Relaxed point defects in Ca2Ta2O7 (P21)

Each is one defect in a periodic cell, named by the atoms that it adds and removes. Nearby atoms may have rearranged, and its site needn't be the most stable one. Unless it was free, the lattice is the bulk crystal's, which may come from another functional.

One O vacancy (Ca16O55Ta16, charge +2), loosely relaxed in r2SCAN:
87
Lattice="7.6785 -5.482 -0.0006 7.6785 5.482 -0.0006 -1.9345 0 13.3511" pbc="T T T"
Ca 8.66 -0.015 0.846
Ca 0.794 -0.152 0.865
O 10.705 1.34 0.886
O 6.47 -4.325 0.979
O 6.531 1.139 0.995
Ca 12.364 -0.393 1.121
O 6.788 3.842 1.228
O 7.001 -1.647 1.266
Ca 4.944 -0.543 1.338
O 10.294 -1.538 1.49
O 2.695 -1.344 1.501
O 8.721 -3.728 2.397
Ta 6.764 -3.143 2.365
Ta 6.718 2.368 2.376
Ta 10.534 2.511 2.354
O 4.834 -2.641 2.624
O 8.632 2.017 2.623
O 4.714 2.683 2.611
Ta 10.458 -2.899 2.683
O 3.268 0.753 3.684
O 6.303 0.75 3.736
O 10.963 0.778 3.733
O 6.328 -4.68 3.761
O 7.026 -2.056 4.207
O 6.859 3.431 4.213
O 2.697 -2.074 4.273
O 10.216 -2.045 4.313
Ca 4.827 -3.131 5.009
Ca 4.851 2.295 5.118
Ta 2.892 -0.361 5.163
Ta 6.727 -0.383 5.172
O 0.949 -0.006 5.244
Ta 6.686 5.111 5.187
Ta 10.58 -0.237 5.258
O 8.645 0.079 5.285
O 12.449 -0.871 5.516
O 4.812 -0.845 5.506
Ca 8.608 2.452 5.455
Ca 8.575 -3.11 5.61
O 3.184 1.185 6.416
O 6.396 1.161 6.442
O 10.927 1.226 6.438
O 6.374 -4.316 6.46
O 7.052 -1.59 6.902
O 2.564 -1.548 6.936
O 10.223 -1.55 6.93
O 7.038 3.904 6.886
O 8.646 1.897 7.807
O 8.625 -3.606 7.861
Ca 12.492 -0.371 7.938
Ca 4.777 -0.323 7.882
O 4.796 2.749 8.09
Ta 6.701 -3.104 8.207
O 4.79 -2.676 8.158
Ta 2.861 2.372 8.199
Ta 6.742 2.367 8.175
Ta 10.528 2.416 8.232
Ca 0.958 -0.419 8.322
Ca 8.637 -0.412 8.316
O 6.49 -4.782 9.131
O 3.077 0.679 9.097
O 6.513 0.669 9.088
O 10.752 0.668 9.055
O 7.127 3.51 9.599
O 2.426 -1.991 9.687
O 7.195 -2.009 9.653
O 10.084 -2.02 9.661
O 4.782 -0.765 10.705
O 12.474 -0.798 10.671
O 0.947 0.074 10.658
O 8.635 0.119 10.687
Ta -0.98 -0.337 10.985
Ta 2.89 -0.291 11.032
Ta 6.68 -0.257 10.966
Ta 10.596 -0.236 10.969
Ca 8.645 -2.956 11.498
O 2.99 1.307 11.922
O 10.822 1.317 11.884
O 6.571 -4.347 12.131
O 6.498 1.188 12.106
Ca 8.693 2.378 12.103
O 6.932 -1.506 12.323
O 10.342 -1.425 12.407
O 6.878 3.916 12.367
Ca 4.865 -2.753 12.46
O 2.739 -1.429 12.522
Ca 4.726 2.707 12.452

One Ca vacancy (Ca15O56Ta16, charge -2), loosely relaxed in r2SCAN:
87
Lattice="7.6785 -5.482 -0.0006 7.6785 5.482 -0.0006 -1.9345 0 13.3511" pbc="T T T"
Ca 0.937 0.012 0.855
Ca 8.618 -0.004 0.864
O 3.092 1.312 0.864
O 10.705 1.314 0.869
O 6.449 -4.284 0.991
O 6.512 1.199 1.01
O 6.914 -1.596 1.243
Ca 4.728 -0.395 1.251
Ca 12.404 -0.399 1.264
O 6.937 3.89 1.26
O 10.279 -1.452 1.494
O 2.584 -1.444 1.51
Ta 6.738 -3.069 2.392
Ta 10.498 -3.042 2.378
Ta 6.722 2.423 2.408
Ta 10.513 2.448 2.382
O 8.623 -3.614 2.485
O 4.771 -2.651 2.618
O 4.794 2.84 2.623
O 8.625 1.909 2.664
O 6.265 -4.681 3.742
O 3.319 0.766 3.698
O 10.948 0.762 3.743
O 6.308 0.808 3.792
O 10.385 -2.059 4.224
O 6.886 -2.007 4.165
O 6.918 3.473 4.233
O 2.679 -2.048 4.276
Ca 4.753 -3.161 5.021
Ca 4.8 2.327 5.028
Ta 6.723 -0.423 5.179
Ta 10.539 -0.432 5.166
Ta 2.871 -0.301 5.171
Ta 6.72 5.185 5.189
O 0.956 -0.043 5.273
O 8.631 0.054 5.309
O 4.792 -0.864 5.51
O 12.476 -0.858 5.512
Ca 8.635 2.425 5.46
O 10.89 1.209 6.443
O 6.278 -4.329 6.492
O 3.303 1.143 6.475
O 6.362 1.212 6.462
O 2.549 -1.557 6.933
O 7.036 3.932 6.915
O 6.938 -1.481 6.967
O 10.327 -1.492 6.981
Ca 4.804 -0.337 7.842
Ca 12.449 -0.336 7.843
O 8.627 1.881 7.826
O 8.628 -3.596 7.857
Ta 6.752 -3.098 8.117
Ta 2.828 2.38 8.137
O 4.786 -2.704 8.156
Ta 6.71 2.378 8.154
Ta 10.548 2.375 8.169
O 4.793 2.778 8.157
Ca 0.97 -0.421 8.307
Ca 8.645 -0.422 8.291
O 6.479 -4.777 9.123
O 3.089 0.665 9.082
O 6.489 0.696 9.13
O 10.753 0.659 9.087
O 2.426 -1.986 9.638
O 7.149 -1.974 9.598
O 10.114 -2.006 9.638
O 7.157 3.53 9.597
O 4.795 -0.859 10.729
O 12.472 -0.848 10.728
O 0.96 0.117 10.705
O 8.635 0.084 10.696
Ta 6.7 -0.351 10.947
Ta -0.981 -0.322 10.939
Ta 2.91 -0.299 10.962
Ta 10.583 -0.318 10.968
O 3.159 1.287 11.84
O 10.808 1.283 11.83
O 6.495 -4.337 12.089
Ca 8.701 -3.141 12.093
O 6.501 1.131 12.083
Ca 8.684 2.346 12.083
O 6.929 3.938 12.337
O 6.927 -1.554 12.356
Ca 4.787 -2.753 12.481
O 2.683 -1.43 12.473
O 10.374 -1.436 12.486
Ca 4.815 2.735 12.489

One Ca vacancy (Ca15O56Ta16, charge -3, atomic moments summing to 0.8 μB), loosely relaxed in r2SCAN:
87
Lattice="7.6785 -5.482 -0.0006 7.6785 5.482 -0.0006 -1.9345 0 13.3511" pbc="T T T"
Ca 0.933 -0.006 0.852
Ca 8.619 -0.002 0.852
O 3.092 1.318 0.865
O 10.713 1.314 0.859
O 6.445 -4.285 0.996
O 6.504 1.19 1.005
O 6.922 -1.596 1.238
Ca 4.72 -0.407 1.237
Ca 12.405 -0.407 1.267
O 6.93 3.88 1.268
O 2.584 -1.45 1.523
O 10.27 -1.444 1.508
Ta 6.739 -3.065 2.395
Ta 10.495 -3.039 2.385
Ta 6.715 2.398 2.419
Ta 10.518 2.427 2.388
O 8.622 -3.616 2.485
O 4.777 -2.639 2.612
O 8.625 1.904 2.64
O 4.787 2.85 2.62
O 6.272 -4.67 3.743
O 3.311 0.774 3.699
O 10.959 0.785 3.74
O 6.299 0.83 3.79
O 10.386 -2.06 4.229
O 6.882 -2.002 4.164
O 6.934 3.478 4.226
O 2.667 -2.045 4.273
Ca 4.75 -3.161 5.016
Ca 4.8 2.326 5.026
Ta 6.731 -0.425 5.202
Ta 10.533 -0.434 5.188
Ta 2.87 -0.301 5.171
Ta 6.721 5.186 5.19
O 0.956 -0.028 5.272
O 8.632 0.072 5.266
O 4.773 -0.861 5.498
O 12.495 -0.857 5.492
Ca 8.635 2.426 5.47
O 10.895 1.218 6.438
O 6.273 -4.322 6.492
O 3.305 1.15 6.476
O 6.361 1.225 6.456
O 2.533 -1.549 6.937
O 7.049 3.943 6.918
O 6.932 -1.455 6.954
O 10.34 -1.463 6.968
O 8.63 -3.572 7.847
Ca 4.807 -0.342 7.837
Ca 12.447 -0.341 7.837
O 8.628 1.86 7.814
Ta 6.756 -3.101 8.109
Ta 2.826 2.378 8.129
O 4.767 -2.703 8.169
Ta 6.709 2.382 8.159
Ta 10.549 2.379 8.175
O 4.811 2.776 8.17
Ca 0.966 -0.4 8.319
Ca 8.646 -0.435 8.294
O 6.478 -4.806 9.135
O 3.088 0.634 9.094
O 6.494 0.685 9.13
O 10.752 0.65 9.087
O 7.145 -1.976 9.603
O 10.118 -2.006 9.641
O 7.173 3.521 9.607
O 2.411 -1.997 9.651
O 4.804 -0.878 10.75
O 12.465 -0.871 10.75
O 0.959 0.117 10.743
O 8.637 0.092 10.697
Ta 6.701 -0.36 10.94
Ta -0.985 -0.316 10.93
Ta 2.915 -0.29 10.947
Ta 10.583 -0.327 10.965
O 3.166 1.291 11.837
O 10.816 1.275 11.828
O 6.486 -4.335 12.091
Ca 8.701 -3.152 12.083
O 6.497 1.125 12.08
Ca 8.689 2.356 12.062
O 6.925 3.933 12.339
O 6.946 -1.555 12.359
Ca 4.784 -2.747 12.476
O 2.69 -1.436 12.472
O 10.358 -1.439 12.492
Ca 4.821 2.74 12.492

One Ta vacancy (Ca16O56Ta15, charge -5), loosely relaxed in r2SCAN:
87
Lattice="7.6785 -5.482 -0.0006 7.6785 5.482 -0.0006 -1.9345 0 13.3511" pbc="T T T"
O 10.677 1.404 0.658
Ca 8.638 0.058 0.806
O 3.1 1.339 0.835
Ca 1.007 0.025 0.873
O 6.369 -4.217 0.972
O 6.514 1.239 0.989
O 7.017 -1.549 1.195
O 6.976 3.925 1.275
Ca 4.654 -0.336 1.363
O 2.61 -1.38 1.536
O 10.251 -1.387 1.518
Ca 12.321 -0.286 1.507
Ta 6.71 -2.992 2.345
Ta 10.528 2.374 2.29
O 8.609 -3.605 2.41
Ta 10.476 -2.976 2.405
Ta 6.75 2.45 2.4
O 4.842 -2.41 2.574
O 8.651 1.834 2.564
O 4.832 2.875 2.624
O 11.287 0.936 3.271
O 3.408 0.585 3.636
O 6.405 -4.673 3.701
O 6.301 0.823 3.761
O 10.342 -2.435 4.199
O 6.981 -2.04 4.202
O 7.149 3.448 4.199
O 2.627 -2.096 4.281
Ca 4.687 -3.352 4.898
Ca 4.681 2.415 5.019
Ta 2.902 -0.378 5.142
Ta 6.75 5.114 5.129
Ta 6.684 -0.371 5.17
O 1.026 0.154 5.326
O 12.664 -0.88 5.424
O 8.466 -0.061 5.519
Ca 8.835 2.144 5.46
Ca 8.747 -2.827 5.588
O 4.768 -0.981 5.565
O 6.344 -4.292 6.476
O 3.283 1.147 6.48
O 6.235 1.192 6.492
O 10.944 1.446 6.55
O 7.113 3.882 6.918
O 6.944 -1.622 6.967
O 2.535 -1.519 7.028
O 10.21 -1.687 7.094
Ca 12.192 -0.32 7.519
Ca 4.765 -0.364 7.813
O 8.614 -3.66 7.926
O 8.604 1.856 7.875
Ta 6.701 2.395 8.136
Ta 6.679 -3.16 8.188
Ca 8.624 -0.434 8.212
Ta 10.544 2.361 8.192
O 4.781 2.828 8.236
Ca 0.961 -0.46 8.336
Ta 2.855 2.361 8.285
O 4.785 -2.675 8.375
O 6.398 -4.875 9.108
O 3.101 0.569 9.107
O 10.731 0.589 9.071
O 6.459 0.661 9.098
O 7.173 -1.995 9.619
O 7.147 3.482 9.635
O 2.352 -1.999 9.736
O 10.088 -2.079 9.795
O 0.932 0.13 10.726
O 8.625 0.128 10.686
O 4.786 -0.885 10.781
O 12.446 -0.89 10.834
Ta -1.016 -0.33 10.942
Ta 6.692 -0.341 10.912
Ta 2.893 -0.326 10.987
Ta 10.567 -0.303 10.996
O 10.848 1.342 11.738
O 3.163 1.302 11.807
Ca 8.692 2.395 11.915
O 6.445 1.157 12.009
O 6.462 -4.328 12.071
Ca 8.722 -3.124 12.117
O 6.963 -1.53 12.33
O 6.934 3.942 12.341
Ca 4.794 -2.715 12.484
O 2.679 -1.414 12.517
O 10.328 -1.367 12.54
Ca 4.782 2.776 12.513

One Ta vacancy (Ca16O56Ta15, charge -4, atomic moments summing to 0.8 μB), loosely relaxed in r2SCAN:
87
Lattice="7.6785 -5.482 -0.0006 7.6785 5.482 -0.0006 -1.9345 0 13.3511" pbc="T T T"
O 10.611 1.467 0.658
Ca 8.607 0.048 0.808
Ca 0.985 0.082 0.833
O 3.102 1.386 0.826
O 6.427 -4.24 0.97
O 6.539 1.254 1.006
O 6.917 -1.545 1.255
Ca 4.688 -0.279 1.276
Ca 12.362 -0.281 1.329
O 7.009 3.928 1.287
O 2.618 -1.318 1.53
O 10.273 -1.312 1.575
Ta 10.475 2.486 2.247
O 8.631 -3.578 2.39
Ta 6.763 -3.043 2.374
Ta 10.522 -2.932 2.403
Ta 6.757 2.469 2.424
O 4.775 -2.616 2.599
O 8.682 1.815 2.608
O 4.845 2.893 2.612
O 11.448 0.946 3.215
O 3.405 0.592 3.629
O 6.441 -4.66 3.725
O 6.293 0.841 3.765
O 10.338 -2.438 4.202
O 6.946 -2.03 4.192
O 7.162 3.452 4.2
O 2.634 -2.105 4.263
Ca 4.726 -3.289 4.981
Ca 4.676 2.409 5.038
Ta 2.901 -0.369 5.137
Ta 6.691 -0.347 5.176
Ta 6.745 5.111 5.156
O 1.028 0.136 5.333
O 12.654 -0.888 5.409
O 8.476 -0.045 5.497
Ca 8.826 2.175 5.496
Ca 8.744 -2.825 5.6
O 4.767 -0.967 5.563
O 6.344 -4.305 6.483
O 3.272 1.143 6.475
O 6.238 1.184 6.498
O 10.937 1.436 6.538
O 7.103 3.873 6.921
O 6.946 -1.632 6.966
O 2.536 -1.53 7.023
O 10.206 -1.696 7.105
Ca 12.175 -0.333 7.503
Ca 4.764 -0.37 7.814
O 8.612 -3.666 7.93
O 8.601 1.855 7.886
Ta 6.681 -3.17 8.2
Ca 8.616 -0.435 8.208
Ta 6.694 2.385 8.153
Ta 10.544 2.354 8.188
O 4.775 2.815 8.236
Ca 0.959 -0.466 8.329
Ta 2.851 2.347 8.295
O 4.784 -2.685 8.365
O 6.4 -4.884 9.107
O 3.1 0.554 9.111
O 10.728 0.583 9.076
O 6.455 0.653 9.106
O 7.172 -2.012 9.639
O 2.348 -2.021 9.738
O 7.153 3.465 9.654
O 10.081 -2.104 9.812
O 0.931 0.127 10.724
O 8.618 0.108 10.693
O 4.78 -0.906 10.787
O 12.444 -0.898 10.838
Ta 6.683 -0.357 10.924
Ta -1.021 -0.33 10.939
Ta 2.888 -0.335 10.986
Ta 10.565 -0.313 10.989
O 3.162 1.272 11.844
O 10.825 1.317 11.774
Ca 8.667 2.388 11.838
Ca 8.716 -3.132 12.048
O 6.435 1.151 12.002
O 6.452 -4.318 12.05
O 6.943 -1.528 12.364
O 6.938 3.954 12.351
Ca 4.767 -2.716 12.491
O 2.661 -1.43 12.516
O 10.329 -1.387 12.535
Ca 4.79 2.769 12.507

One interstitial O atom (Ca16O57Ta16, charge -2), loosely relaxed in r2SCAN:
89
Lattice="7.6785 -5.482 -0.0006 7.6785 5.482 -0.0006 -1.9345 0 13.3511" pbc="T T T"
Ca 0.941 0.005 0.843
O 10.741 1.276 0.848
Ca 8.628 -0.026 0.938
O 3.019 1.307 0.868
O 6.539 -4.27 0.992
O 6.476 1.171 0.976
Ca 12.458 -0.389 1.23
O 6.944 3.876 1.212
O 6.914 -1.583 1.257
Ca 4.689 -0.394 1.252
O 2.573 -1.47 1.458
O 10.329 -1.443 1.496
Ta 10.509 2.426 2.339
Ta 6.721 -3.041 2.406
Ta 10.536 -3.019 2.388
Ta 6.734 2.399 2.355
O 8.626 1.884 2.544
O 4.759 -2.663 2.551
O 4.817 2.815 2.568
O 8.631 -3.539 2.702
O 3.349 0.693 3.618
O 6.24 -4.76 3.654
O 6.367 0.817 3.787
O 10.895 0.798 3.755
O 8.625 -0.87 4.053
O 2.665 -2.077 4.226
O 6.932 3.434 4.188
O 6.68 -2.225 4.29
O 10.571 -2.239 4.304
Ca 4.712 -3.184 5.022
Ca 4.857 2.305 5.032
Ta 2.965 -0.363 5.109
Ta 6.969 -0.402 5.099
Ta 10.292 -0.402 5.086
Ta 6.624 5.12 5.123
O 0.954 -0.033 5.202
Ca 8.637 -3.151 5.287
O 4.832 -0.818 5.466
O 12.43 -0.818 5.458
Ca 8.634 2.595 5.544
O 8.63 0.394 5.934
O 6.375 -4.307 6.41
O 3.198 1.174 6.391
O 6.33 1.176 6.502
O 10.927 1.181 6.483
O 7.089 -1.592 6.848
O 2.573 -1.566 6.89
O 10.17 -1.598 6.859
O 7.006 3.918 6.869
O 8.626 -3.66 7.789
Ca 4.82 -0.315 7.756
Ca 12.431 -0.316 7.751
O 8.626 2.019 7.955
Ta 6.746 -3.1 8.126
O 4.824 -2.663 8.098
Ta 2.829 2.375 8.142
Ta 6.681 2.367 8.139
O 4.751 2.817 8.093
Ca 8.64 -0.355 8.216
Ta 10.573 2.367 8.151
Ca 0.966 -0.472 8.286
O 3.11 0.667 9.044
O 6.453 -4.774 9.087
O 6.449 0.714 9.141
O 10.785 0.669 9.085
O 2.5 -1.958 9.622
O 10.097 -1.979 9.594
O 7.159 -1.944 9.557
O 7.085 3.561 9.572
O 12.46 -0.85 10.742
O 0.957 0.103 10.665
O 8.636 0.124 10.68
O 4.81 -0.85 10.765
Ta -0.988 -0.331 10.919
Ta 2.915 -0.313 10.947
Ta 6.713 -0.333 10.962
Ta 10.577 -0.304 10.963
O 3.142 1.297 11.8
O 10.82 1.28 11.849
O 6.497 -4.334 12.062
Ca 8.695 -3.158 12.102
O 6.514 1.133 12.108
Ca 8.687 2.341 12.105
O 6.955 -1.56 12.344
O 6.935 3.941 12.317
Ca 4.807 -2.744 12.486
O 2.675 -1.422 12.465
O 10.356 -1.441 12.461
Ca 4.811 2.726 12.453

One interstitial O atom (Ca16O57Ta16, charge -1, atomic moments summing to 0.9 μB), loosely relaxed in r2SCAN:
89
Lattice="7.6785 -5.482 -0.0006 7.6785 5.482 -0.0006 -1.9345 0 13.3511" pbc="T T T"
Ca 0.943 -0.007 0.829
O 10.726 1.282 0.845
Ca 8.623 -0.013 0.898
O 3 1.319 0.866
O 6.556 -4.276 0.994
O 6.49 1.174 0.976
Ca 4.696 -0.387 1.234
Ca 12.448 -0.382 1.214
O 6.94 3.877 1.206
O 6.915 -1.58 1.257
O 2.582 -1.465 1.454
O 10.31 -1.424 1.517
Ta 6.733 2.408 2.348
Ta 10.507 2.432 2.332
Ta 6.713 -3.042 2.396
Ta 10.534 -3.014 2.38
O 4.76 -2.668 2.555
O 8.626 1.892 2.584
O 4.813 2.816 2.568
O 8.628 -3.487 2.743
O 3.344 0.709 3.634
O 6.24 -4.745 3.673
O 10.933 0.783 3.749
O 6.33 0.803 3.779
O 2.685 -2.067 4.223
O 8.628 -0.773 4.22
O 6.913 3.445 4.183
O 6.69 -2.181 4.277
O 10.565 -2.201 4.303
Ca 4.725 -3.173 5.015
Ca 4.845 2.313 5.025
Ta 2.946 -0.35 5.113
Ta 6.825 -0.386 5.143
Ta 10.439 -0.386 5.132
Ta 6.643 5.133 5.128
O 0.955 -0.03 5.2
Ca 8.637 -3.118 5.328
O 4.818 -0.832 5.493
O 12.447 -0.833 5.488
Ca 8.633 2.637 5.49
O 8.631 0.422 5.794
O 6.385 -4.303 6.408
O 3.191 1.177 6.39
O 6.298 1.138 6.492
O 10.963 1.141 6.476
O 2.566 -1.58 6.882
O 7.097 -1.583 6.859
O 10.168 -1.585 6.872
O 7.017 3.906 6.861
O 8.628 -3.649 7.782
Ca 4.799 -0.332 7.809
Ca 12.453 -0.331 7.805
O 8.628 1.952 7.869
Ta 6.745 -3.107 8.134
O 4.817 -2.684 8.086
Ta 6.694 2.359 8.138
O 4.761 2.797 8.081
Ta 2.834 2.37 8.151
Ta 10.563 2.358 8.153
Ca 0.968 -0.463 8.282
Ca 8.642 -0.388 8.257
O 3.096 0.663 9.045
O 6.472 -4.785 9.081
O 6.468 0.702 9.125
O 10.773 0.665 9.081
O 2.479 -1.98 9.606
O 7.158 -1.957 9.562
O 10.102 -1.989 9.598
O 7.108 3.535 9.559
O 4.804 -0.852 10.731
O 12.464 -0.853 10.711
O 0.958 0.086 10.658
O 8.637 0.108 10.678
Ta -0.985 -0.336 10.921
Ta 2.911 -0.318 10.953
Ta 6.707 -0.336 10.958
Ta 10.581 -0.308 10.968
O 3.134 1.282 11.815
O 10.821 1.27 11.86
O 6.499 -4.339 12.051
Ca 8.687 -3.156 12.086
O 6.508 1.135 12.091
Ca 8.685 2.336 12.097
O 6.944 -1.558 12.343
O 6.93 3.935 12.315
Ca 4.804 2.721 12.447
Ca 4.809 -2.75 12.481
O 10.361 -1.45 12.459
O 2.681 -1.435 12.46

One interstitial Ca atom (Ca17O56Ta16, charge +2), loosely relaxed in r2SCAN:
89
Lattice="7.6785 -5.482 -0.0006 7.6785 5.482 -0.0006 -1.9345 0 13.3511" pbc="T T T"
Ca 8.66 0.153 0.495
O 3.056 1.319 0.848
O 10.713 1.339 0.837
Ca 0.943 -0.016 0.883
O 6.489 -4.268 0.981
O 6.539 1.202 0.971
Ca 12.387 -0.38 1.234
Ca 4.762 -0.388 1.289
O 6.923 3.889 1.305
O 7.079 -1.554 1.451
O 2.6 -1.441 1.567
O 10.163 -1.437 1.596
Ta 6.71 -3.141 2.422
Ta 10.528 -3.106 2.364
Ta 6.723 2.401 2.388
Ta 10.521 2.434 2.371
O 8.636 1.775 2.637
O 8.634 -3.612 2.655
O 4.786 -2.692 2.675
O 4.783 2.779 2.664
Ca 8.594 -0.616 3.083
O 3.283 0.764 3.747
O 6.285 -4.7 3.797
O 6.374 0.685 3.761
O 10.896 0.687 3.757
O 7.034 -1.998 4.24
O 6.941 3.416 4.242
O 2.659 -2.097 4.295
O 10.237 -2.013 4.262
Ca 4.762 2.291 5.038
Ca 4.775 -3.187 5.065
Ta 2.867 -0.385 5.195
Ta 6.71 5.087 5.214
Ta 6.632 -0.37 5.341
Ta 10.628 -0.377 5.32
O 0.95 0.003 5.272
O 8.633 0.019 5.311
Ca 8.639 -3.129 5.529
Ca 8.636 2.385 5.512
O 4.775 -0.901 5.568
O 12.49 -0.914 5.577
O 3.206 1.154 6.45
O 6.359 1.215 6.438
O 6.371 -4.326 6.474
O 10.903 1.178 6.473
O 7.035 -1.575 6.935
O 7.056 3.908 6.933
O 2.55 -1.572 6.964
O 10.234 -1.582 6.957
O 8.629 -3.612 7.836
O 8.632 1.867 7.838
Ca 4.715 -0.387 7.969
Ca 12.491 -0.385 8.001
Ta 6.717 -3.143 8.204
O 4.788 -2.736 8.157
Ta 2.853 2.348 8.242
Ta 6.732 2.384 8.208
O 4.792 2.739 8.152
Ca 8.666 -0.441 8.33
Ta 10.524 2.371 8.254
Ca 0.964 -0.431 8.368
O 6.515 0.636 9.026
O 6.521 -4.812 9.147
O 3.031 0.641 9.108
O 10.753 0.643 9.09
O 7.175 -1.995 9.611
O 7.143 3.493 9.644
O 2.41 -2.024 9.706
O 10.124 -2.014 9.674
O 4.778 -0.824 10.615
O 12.471 -0.829 10.717
O 8.641 0.092 10.68
Ta 6.683 -0.33 10.85
O 0.962 0.065 10.757
Ta -0.985 -0.325 11.014
Ta 2.913 -0.288 11.03
Ta 10.575 -0.286 11.01
O 6.477 1.205 11.905
O 3.138 1.313 11.856
O 10.819 1.309 11.854
Ca 8.674 -3.121 12.026
Ca 8.722 2.41 11.998
O 6.507 -4.321 12.115
O 6.886 -1.498 12.3
O 6.91 3.941 12.4
Ca 4.822 -2.747 12.478
O 2.776 -1.416 12.542
O 10.352 -1.417 12.509
Ca 4.779 2.772 12.459

One interstitial Ta atom (Ca16O56Ta17, charge +5), loosely relaxed in r2SCAN:
89
Lattice="7.6785 -5.482 -0.0006 7.6785 5.482 -0.0006 -1.9345 0 13.3511" pbc="T T T"
Ta 5.153 2.409 0.27
O 3.445 1.637 0.71
Ca 0.703 -0.226 0.783
Ca 8.589 0.004 0.854
O 10.694 1.34 0.929
O 6.477 -4.334 1.039
O 6.325 1.079 1.088
O 6.681 3.574 1.097
O 6.917 -1.622 1.304
O 2.545 -1.405 1.533
Ca 4.736 -0.581 1.494
O 10.211 -1.355 1.673
Ca 12.321 -0.151 1.708
Ta 6.765 -3.105 2.401
Ta 10.52 2.492 2.398
O 8.671 -3.673 2.529
Ta 10.447 -2.948 2.47
O 4.792 2.863 2.48
O 4.782 -2.673 2.65
O 8.634 1.85 2.649
Ta 6.824 2.336 2.633
O 6.244 -4.726 3.743
O 11.013 0.744 3.739
O 3.335 0.766 3.7
O 6.264 0.808 3.773
O 6.972 -2.057 4.245
O 6.947 3.458 4.201
O 2.666 -2.073 4.295
O 10.403 -2.098 4.291
Ca 4.778 -3.135 5.05
Ta 2.904 -0.338 5.147
Ca 4.764 2.319 5.121
Ta 6.732 -0.406 5.22
Ta 10.596 -0.324 5.219
O 0.965 0.046 5.244
Ta 6.704 5.191 5.229
O 8.653 0.035 5.253
Ca 8.675 -3.068 5.537
O 4.811 -0.838 5.521
Ca 8.691 2.426 5.539
O 12.498 -0.854 5.564
O 6.409 -4.26 6.443
O 3.203 1.16 6.47
O 6.396 1.183 6.47
O 10.897 1.183 6.485
O 7.052 -1.523 6.927
O 7.084 3.913 6.87
O 2.556 -1.576 6.962
O 10.253 -1.555 6.955
O 8.642 -3.573 7.857
Ca 4.792 -0.304 7.888
O 8.663 1.884 7.873
Ca 12.45 -0.34 7.953
Ta 6.777 2.383 8.108
Ta 6.726 -3.088 8.188
O 4.804 -2.688 8.156
Ta 2.86 2.385 8.211
Ta 10.559 2.423 8.233
O 4.81 2.779 8.205
Ca 0.981 -0.391 8.306
Ca 8.678 -0.411 8.353
O 6.529 -4.773 9.091
O 3.161 0.731 9.185
O 10.728 0.695 9.157
O 6.442 0.779 9.218
O 7.082 3.535 9.584
O 7.187 -1.997 9.659
O 10.172 -2.047 9.738
O 2.478 -1.911 9.711
O 12.47 -0.729 10.623
O 1 0.187 10.708
O 4.786 -0.797 10.781
O 8.67 -0.014 10.765
Ca 5.149 2.468 10.824
Ta 2.903 -0.375 11.005
Ta 6.718 -0.353 11.001
Ta -0.947 -0.257 10.951
Ta 10.614 -0.204 11
Ca 8.478 -3.011 11.527
O 10.79 1.33 11.916
O 3.289 1.411 11.954
O 6.511 -4.315 12.112
O 6.517 1.141 12.089
Ca 8.647 2.378 12.218
O 6.861 3.913 12.242
O 6.911 -1.552 12.402
Ca 4.82 -2.746 12.542
O 10.412 -1.497 12.581
O 2.675 -1.349 12.555

O in place of one Ca atom (Ca15O57Ta16, charge +2, atomic moments summing to 1.7 μB), loosely relaxed in r2SCAN:
88
Lattice="7.6785 -5.482 -0.0006 7.6785 5.482 -0.0006 -1.9345 0 13.3511" pbc="T T T"
O 3.309 1.246 0.681
Ca 0.899 -0.045 0.831
Ca 8.62 -0.005 0.903
O 10.725 1.307 0.891
O 6.459 -4.288 0.974
O 6.498 1.204 0.957
O 6.947 -1.611 1.293
Ca 12.43 -0.385 1.322
O 6.94 3.879 1.273
Ca 4.865 -0.485 1.426
O 10.29 -1.457 1.494
O 2.638 -1.42 1.491
Ta 6.747 -3.114 2.382
Ta 6.74 2.399 2.378
Ta 10.525 2.464 2.364
O 8.685 -3.659 2.478
Ta 10.503 -2.934 2.498
O 4.803 -2.644 2.646
O 8.632 1.918 2.65
O 4.772 2.813 2.62
O 3.308 0.731 3.643
O 6.276 -4.712 3.724
O 6.267 0.737 3.695
O 10.991 0.74 3.706
O 6.98 -2.073 4.212
O 10.302 -2.09 4.233
O 6.879 3.428 4.214
O 2.675 -2.085 4.276
Ca 4.807 -3.147 5.011
Ta 2.883 -0.355 5.128
Ta 6.703 -0.378 5.146
Ca 4.811 2.308 5.061
Ta 10.568 -0.324 5.184
O 0.944 0.032 5.208
O 8.639 0.044 5.207
Ta 6.685 5.117 5.169
Ca 8.592 2.412 5.419
Ca 8.615 -3.08 5.531
O 4.794 -0.85 5.5
O 12.45 -0.863 5.526
O 6.371 -4.309 6.44
O 3.173 1.17 6.415
O 6.398 1.161 6.409
O 10.876 1.21 6.409
O 7.058 -1.571 6.863
O 10.191 -1.561 6.869
O 2.524 -1.534 6.916
O 7.042 3.917 6.854
O 8.61 -3.562 7.843
O 8.632 1.894 7.783
Ca 12.474 -0.386 7.947
Ca 4.766 -0.288 7.866
O 4.781 2.734 8.026
O 4.767 -2.67 8.05
Ta 6.725 2.384 8.146
Ta 10.536 2.357 8.097
Ta 6.697 -3.071 8.162
Ca 0.906 -0.38 8.24
Ta 2.84 2.397 8.191
Ca 8.629 -0.407 8.306
O 10.746 0.712 9.04
O 6.483 -4.747 9.106
O 3.048 0.729 9.148
O 6.496 0.722 9.101
O 7.112 3.546 9.537
O 7.01 -1.879 9.567
O 10.179 -1.891 9.574
O 2.468 -1.994 9.661
O 12.472 -0.828 10.58
O 0.931 -0.004 10.637
O 4.717 -0.62 10.748
O 8.628 0.066 10.714
Ta 2.778 -0.527 10.864
Ta -1.01 -0.281 10.93
Ta 6.707 -0.317 10.936
Ta 10.589 -0.325 10.976
O 10.801 1.357 11.732
O 6.394 -4.388 12.122
O 6.519 1.165 12.108
O 2.714 1.367 12.198
Ca 8.658 2.326 12.162
O 6.876 3.923 12.308
O 6.759 -1.487 12.381
Ca 4.794 -2.764 12.504
O 2.68 -1.419 12.489
O 10.599 -1.291 12.547
Ca 4.831 2.771 12.492
O 1.678 1.907 12.826
